Relaxed structures: R-3 ZnSnF6(01-12) on R-3m AgScO2(0001)

2 cells of ZnSnF6(01-12) on 6 of AgScO2(0001), with [01-1-1] along [1-100]; the film is strained by +1.0% and −4.0% in the plane and +0.2% along its normal. The learned potential PET-MAD placed the film on the substrate, for up to three pairs of terminations. DFT then relaxed up to 6 Å on each side of the interface, with the rest of the substrate held and the rest of the film rigid, and the same atoms of each slab alone.

The interface (18 Ag, 60 F, 36 O, 18 Sc, 10 Sn and 10 Zn atoms), relaxed in r2SCAN+rVV10:
152
Lattice="-4.7991 -2.7708 0 4.7991 -8.3122 0 0 0 50.4" pbc="T T F"
Ag 0.099 -9.171 6.598
Ag -1.501 -6.401 6.598
Ag -3.1 -3.63 6.598
O 0.014 -11.069 7.991
O -1.586 -8.298 7.991
O -3.185 -5.528 7.991
O 1.587 -8.313 8.071
O -0.013 -5.542 8.071
O -1.613 -2.772 8.071
Sc 3.18 -7.393 9.004
Sc 1.581 -4.622 9.004
Sc -0.019 -1.852 9.004
Sc 1.617 -10.142 9.128
Sc 0.018 -7.371 9.128
Sc -1.582 -4.601 9.128
O -0.027 -9.247 10.093
O 3.223 -9.218 10.083
O -1.627 -6.477 10.093
O 1.623 -6.447 10.083
O -3.227 -3.706 10.093
O 0.023 -3.676 10.083
Ag 0 -9.236 12.145
Ag -1.6 -6.465 12.145
Ag 1.6 -6.465 12.145
Ag -3.199 -3.694 12.145
Ag 0 -3.694 12.145
Ag -1.6 -0.924 12.145
O 0 -9.236 14.212
O -1.6 -6.465 14.212
O 1.6 -6.465 14.212
O -3.199 -3.694 14.212
O 0 -3.694 14.212
O -1.6 -0.924 14.212
Sc 1.6 -8.312 15.24
Sc 0 -5.542 15.24
Sc 3.199 -5.542 15.24
Sc -1.6 -2.771 15.24
Sc 1.6 -2.771 15.24
Sc 0 0 15.24
O 0 -7.389 16.269
O 3.199 -7.389 16.269
O -1.6 -4.618 16.269
O 1.6 -4.618 16.269
O -3.199 -1.847 16.269
O 0 -1.847 16.269
Ag 0 -7.389 18.336
Ag 3.199 -7.389 18.336
Ag -1.6 -4.618 18.336
Ag 1.6 -4.618 18.336
Ag -3.199 -1.847 18.336
Ag 0 -1.847 18.336
O 1.554 -10.173 20.395
O -0.05 -7.408 20.403
O 3.206 -7.378 20.376
O -1.645 -4.652 20.396
O 1.609 -4.612 20.38
O 0.006 -1.837 20.371
Sc 1.573 -6.485 21.349
Sc -0.038 -3.702 21.335
Sc 3.17 -9.249 21.366
Sc -0.008 -9.237 21.519
Sc -1.624 -6.476 21.538
Sc -3.208 -3.692 21.51
O 1.609 -8.299 22.434
O -0.001 -5.534 22.43
O -1.593 -2.767 22.411
O 4.743 -8.342 22.469
O 3.141 -5.577 22.493
O 1.539 -2.793 22.476
Ag 3.005 -7.468 23.984
Ag 1.232 -4.789 24.007
Ag -0.153 -2.004 23.965
F 0.231 -10.886 25.357
F -2.044 -6.599 25.369
F 0.395 -7.167 26.509
F 3.135 -6.385 26.52
F -2.03 -3.036 26.489
F 0.711 -2.247 26.546
Sn -1.512 -7.245 27.105
Sn -3.937 -3.096 27.098
Zn 2.057 -7.879 27.271
Zn -0.362 -3.747 27.263
F 1.36 -4.65 27.628
F 1.016 -9.506 27.653
F 3.748 -8.797 27.683
F -1.383 -5.358 27.722
F -0.968 -7.765 28.934
F -3.369 -3.588 28.927
F 1.885 -7.106 29.074
F -0.506 -2.96 29.069
F 2.363 -9.561 30.269
F 4.353 -7.547 30.266
F -0.032 -5.408 30.274
F 1.954 -3.395 30.261
Zn -1.123 -6.995 30.846
Zn -3.523 -2.838 30.845
Sn 2.478 -7.686 30.875
Sn 0.079 -3.531 30.875
F 0.59 -7.838 31.425
F 2.576 -5.798 31.427
F -1.81 -3.682 31.425
F 0.177 -1.642 31.427
F 1.119 -10.383 32.728
F 3.037 -8.215 32.679
F -1.28 -6.227 32.728
F 0.637 -4.059 32.679
F -0.824 -8.644 33.976
F 1.167 -6.605 33.978
F -3.223 -4.487 33.976
F -1.233 -2.449 33.978
Zn 2.88 -7.45 34.549
Sn -0.718 -6.758 34.548
Zn 0.48 -3.294 34.549
Sn -3.118 -2.602 34.548
F 1.782 -9.028 35.118
F 4.594 -8.296 35.116
F -0.618 -4.871 35.118
F 2.195 -4.14 35.116
F -0.157 -7.288 36.37
F 2.724 -6.686 36.418
F -2.557 -3.132 36.37
F 0.325 -2.53 36.418
F 0.372 -9.835 37.668
F 3.181 -9.102 37.667
F -2.027 -5.679 37.668
F 0.781 -4.946 37.667
Sn 3.287 -7.217 38.239
Zn -0.314 -6.523 38.24
Sn 0.887 -3.06 38.239
Zn -2.714 -2.367 38.24
F -1.408 -8.106 38.815
F 1.405 -7.366 38.817
F -3.808 -3.95 38.815
F -0.995 -3.21 38.817
F 3.891 -7.797 40.018
F 1.492 -3.641 40.018
F -0.443 -5.806 40.181
F -2.842 -1.65 40.181
F -0.108 -8.177 41.412
F 1.988 -6.128 41.425
F -2.508 -4.021 41.412
F -0.412 -1.972 41.425
Zn 3.684 -7.031 41.835
Zn 1.284 -2.875 41.835
Sn 0.08 -6.288 42.043
Sn -2.319 -2.132 42.043
F 2.602 -8.51 42.509
F 0.202 -4.354 42.509
F 0.549 -10.506 42.574
F -1.851 -6.35 42.574
F 0.615 -6.842 43.779
F -1.785 -2.685 43.779

The strained slab of R-3 ZnSnF6(01-12) alone (60 F, 10 Sn and 10 Zn atoms), relaxed in r2SCAN+rVV10:
80
Lattice="-4.7991 -2.7708 0 4.7991 -8.3122 0 0 0 32" pbc="T T F"
F 0.331 -10.819 6.779
F -2.068 -6.663 6.779
F 0.403 -7.179 7.984
F -1.996 -3.023 7.984
F 3.149 -6.389 8.054
F 0.749 -2.232 8.054
Sn -1.527 -7.227 8.503
Sn -3.927 -3.071 8.503
Zn 2.064 -7.86 8.755
Zn -0.335 -3.704 8.755
F 1.064 -9.503 9.139
F 3.772 -8.769 9.125
F -1.335 -5.348 9.139
F 1.372 -4.614 9.125
F -0.99 -7.713 10.36
F -3.39 -3.556 10.36
F 1.872 -7.095 10.561
F -0.528 -2.939 10.561
F -0.449 -10.297 11.745
F 2.371 -9.55 11.748
F -2.849 -6.141 11.745
F -0.028 -5.394 11.748
Sn 2.475 -7.676 12.342
Zn -1.122 -6.994 12.271
Sn 0.076 -3.52 12.342
Zn -3.522 -2.838 12.271
F 0.588 -7.829 12.887
F 2.574 -5.789 12.889
F -1.812 -3.672 12.887
F 0.175 -1.633 12.889
F 3.035 -8.206 14.141
F 0.635 -4.05 14.141
F 1.117 -10.374 14.189
F -1.282 -6.218 14.189
F -0.826 -8.635 15.438
F 1.165 -6.596 15.439
F -3.225 -4.479 15.438
F -1.235 -2.44 15.439
Zn 2.878 -7.441 16.011
Sn -0.72 -6.749 16.01
Zn 0.478 -3.285 16.011
Sn -3.119 -2.593 16.01
F 1.78 -9.019 16.58
F 4.593 -8.287 16.578
F -0.62 -4.862 16.58
F 2.193 -4.131 16.578
F -0.159 -7.279 17.831
F -2.559 -3.123 17.831
F 2.722 -6.677 17.88
F 0.323 -2.521 17.88
F 0.37 -9.826 19.13
F 3.179 -9.093 19.129
F -2.029 -5.67 19.13
F 0.779 -4.937 19.129
Sn 3.285 -7.208 19.701
Zn -0.316 -6.514 19.701
Sn 0.885 -3.051 19.701
Zn -2.715 -2.358 19.701
F -1.41 -8.097 20.277
F 1.403 -7.357 20.279
F -3.81 -3.941 20.277
F -0.997 -3.201 20.279
F 3.889 -7.788 21.48
F 1.49 -3.632 21.48
F 1.955 -9.953 21.643
F -0.445 -5.797 21.643
F -0.11 -8.168 22.874
F 1.986 -6.119 22.886
F -2.51 -4.012 22.874
F -0.414 -1.963 22.886
Zn 3.682 -7.022 23.297
Zn 1.282 -2.866 23.297
Sn 0.078 -6.279 23.505
Sn -2.321 -2.123 23.505
F 0.547 -10.497 24.035
F 2.6 -8.501 23.971
F -1.853 -6.341 24.035
F 0.201 -4.345 23.971
F 0.613 -6.832 25.24
F -1.787 -2.676 25.24
